Relaxed point defects in Hf2CAu (P4/nmm)

Each is one defect in a periodic cell, named by the atoms that it adds and removes. Nearby atoms may have rearranged, and its site needn't be the most stable one. Unless it was free, the lattice is the bulk crystal's, which may come from another functional.

One interstitial He atom (Au16C16HeHf32), relaxed in r2SCAN with the lattice free:
65
Lattice="-6.8095 -6.7968 0 0 6.7968 -11.1413 13.6189 13.5936 -22.2827" pbc="T T T"
Au 7.661 14.44 -28.645
Au 9.394 12.758 -27.013
Au 9.363 16.135 -27.001
Au 12.769 16.178 -27.002
Hf 7.661 11.082 -25.578
Hf 7.661 14.434 -25.578
Hf 11.072 14.454 -25.581
C 4.261 7.66 -23.416
Hf 2.558 9.346 -23.377
Hf 5.954 9.373 -23.377
C 7.661 11.064 -23.415
Hf 9.36 12.758 -23.364
Hf 4.245 7.66 -21.199
Hf 7.661 7.725 -21.249
C 5.953 9.362 -21.156
C 9.368 9.362 -21.156
Hf 7.661 11.064 -21.202
Hf 11.054 11.059 -21.199
C 9.354 12.758 -21.151
C 12.762 12.758 -21.145
Hf -0.831 5.961 -18.98
Hf 2.534 5.961 -18.98
Hf 5.976 9.33 -18.982
Hf 9.346 9.33 -18.982
Hf 5.838 5.962 -18.925
Au -2.506 4.235 -17.529
Au 0.851 4.246 -17.545
Au 4.208 4.235 -17.529
Au 4.207 7.687 -17.529
Au -0.829 5.961 -15.858
Au 2.531 5.961 -15.858
Au 5.927 5.961 -15.871
Au 5.959 9.339 -15.86
Hf 0.851 4.235 -14.456
Hf 4.249 4.265 -14.44
Hf 4.249 7.658 -14.44
C -2.559 0.863 -12.275
C 0.851 0.859 -12.274
C 0.851 4.256 -12.293
C 4.251 4.262 -12.274
Hf -0.856 2.549 -12.236
Hf 2.578 5.961 -12.21
Hf 5.962 5.961 -12.223
Hf -2.542 0.864 -10.057
Hf 0.851 0.858 -10.061
Hf 0.851 4.197 -10.107
Hf 4.267 4.262 -10.057
C -0.856 2.56 -10.014
C 2.558 2.56 -10.014
C 2.559 5.961 -10.004
C 5.967 5.961 -10.01
He -5.958 -0.829 -8.446
Hf -4.136 -0.835 -7.783
Hf -0.834 2.593 -7.841
Hf 2.536 2.593 -7.841
Au -5.958 -2.517 -6.365
Au -2.505 0.891 -6.387
Au 0.851 0.879 -6.404
Au 2.552 2.584 -4.719
Hf -2.547 -2.532 -3.298
Hf 0.851 0.89 -3.315
C -5.958 -5.927 -1.152
Hf -4.251 -4.221 -1.095
C -2.549 -2.534 -1.133
Hf -0.875 -0.836 -1.069
